Relaxed structures from a DFT study of the aqueous cleavage of the Si-N bond of Si(NH2)3-N(SiH3)2 (a cluster model of silicon nitride) by HO2⁻ (keeping its O-O bond); 3 further explicit waters

They can include metastable forms and fragments. Learned potentials proposed many of the starting structures.

The reactants' complex (19 H, 4 N, 5 O and 3 Si atoms, charge -1, singlet), relaxed in B3LYP-D4 in a continuum of water:
31
pbc="F F F"
N -0.525 0.444 0.844
Si 0.757 -0.419 0.098
N 0.408 -0.366 -1.595
N 2.317 0.311 0.234
N 0.755 -2.005 0.829
Si -0.77 -2.802 1.105
Si 2.276 -2.757 1.221
O -0.562 2.249 -2.237
O -0.74 2.906 -0.935
O -3.29 2.795 -0.674
O 1.781 3.175 -0.188
O -3.234 0.062 -0.157
H -0.669 1.391 0.468
H -0.592 0.443 1.861
H 1.183 -0.555 -2.232
H -0.401 -0.907 -1.905
H 2.749 0.379 1.155
H 3.031 0.077 -0.456
H -1.681 -2.556 -0.038
H -0.546 -4.262 1.238
H -1.441 -2.324 2.341
H 3 -2.026 2.291
H 2.008 -4.135 1.699
H 3.17 -2.828 0.037
H -0.215 1.35 -1.997
H -3.667 3.073 -1.521
H -2.27 2.873 -0.788
H 0.813 3.121 -0.46
H 2.029 2.234 -0.051
H -2.315 0.044 0.196
H -3.361 1.014 -0.382

The products' complex (19 H, 4 N, 5 O and 3 Si atoms, charge -1, singlet), relaxed in B3LYP-D4 in a continuum of water:
31
pbc="F F F"
N 0.274 2.557 1.835
Si -0.748 1.614 0.307
N -0.909 0.272 1.394
N -1.841 2.971 0.327
N 1.105 -1.735 -0.102
Si 1.699 -2.78 -1.328
Si 1.615 -1.522 1.527
O -1.658 0.892 -1.01
O -1.121 -0.407 -1.442
O -2.577 -2.153 -0.217
O 0.56 0.558 -3.098
O 0.731 1.766 -0.499
H -0.296 2.735 2.666
H 1.071 1.988 2.132
H -1.58 -0.457 1.172
H -0.784 0.36 2.397
H -2.027 -1.461 -0.726
H -1.563 3.876 0.695
H 0.646 -3.701 -1.841
H 2.206 -2.029 -2.512
H 2.812 -3.596 -0.783
H 2.042 -0.139 1.861
H 0.631 -1.965 2.549
H 2.814 -2.393 1.693
H -0.124 0.076 -2.499
H 0.656 3.458 1.536
H -3.477 -2.066 -0.562
H -2.48 3.088 -0.454
H 1.291 -0.069 -3.203
H 0.727 1.407 -1.409
H 0.307 -1.146 -0.406

An intermediate (19 H, 4 N, 5 O and 3 Si atoms, charge -1, singlet), relaxed in B3LYP-D4 in a continuum of water:
31
pbc="F F F"
N 1.152 1.375 -0.78
Si -0.208 0.127 -0.058
N -1.445 1.178 -0.684
N -1.745 -1.079 0.595
N 0.282 0.415 1.626
Si -0.431 1.738 2.476
Si 1.461 -0.653 2.299
O 1.328 0.582 -3.45
O 1.723 -0.791 -3.079
O -1.271 0.492 -3.584
O 0.25 -3.65 -0.235
O 0.481 -1.126 -0.779
H 1.23 1.241 -1.823
H 2.07 1.146 -0.392
H -2.418 1.09 -0.404
H -1.239 2.146 -0.919
H -2.414 -0.627 1.227
H -1.363 -1.883 1.097
H -0.187 3.034 1.789
H 0.145 1.821 3.842
H -1.906 1.586 2.604
H 2.735 -0.634 1.532
H 1.757 -0.241 3.694
H 0.988 -2.064 2.328
H 0.325 -2.655 -0.429
H 0.999 2.369 -0.588
H -1.483 0.669 -2.643
H -2.283 -1.46 -0.188
H 0.464 -3.728 0.706
H 1.253 -0.932 -2.197
H -0.251 0.514 -3.583

An intermediate (19 H, 4 N, 5 O and 3 Si atoms, charge -1, singlet), relaxed in B3LYP-D4 in a continuum of water:
31
pbc="F F F"
N -1.212 -0.607 -1.106
Si -0.003 0.206 -0.099
N -0.091 0.341 1.651
N 0.995 -1.34 0.022
N 1.197 1.216 -0.976
Si 2.889 0.999 -0.726
Si 0.609 2.351 -2.135
O -1.028 2.748 0.681
O -1.252 1.643 -0.233
O -2.547 -0.681 2.58
O -2.72 -2.438 0.369
O -0.252 -3.444 1.204
H -0.83 -1.304 -1.745
H -1.85 -0.011 -1.629
H 0.63 -0.136 2.188
H -0.213 1.286 2.01
H 1.308 -1.713 -0.876
H 1.828 -1.28 0.61
H 3.49 -0.111 -1.519
H 3.614 2.241 -1.108
H 3.191 0.727 0.703
H 0.11 3.636 -1.559
H 1.748 2.742 -3.015
H -0.443 1.802 -3.024
H -0.565 3.398 0.119
H -2.766 -1.326 1.873
H -1.671 -0.318 2.271
H -1.955 -2.953 0.712
H -2.256 -1.737 -0.176
H 0.207 -2.638 0.774
H -0.162 -3.301 2.158
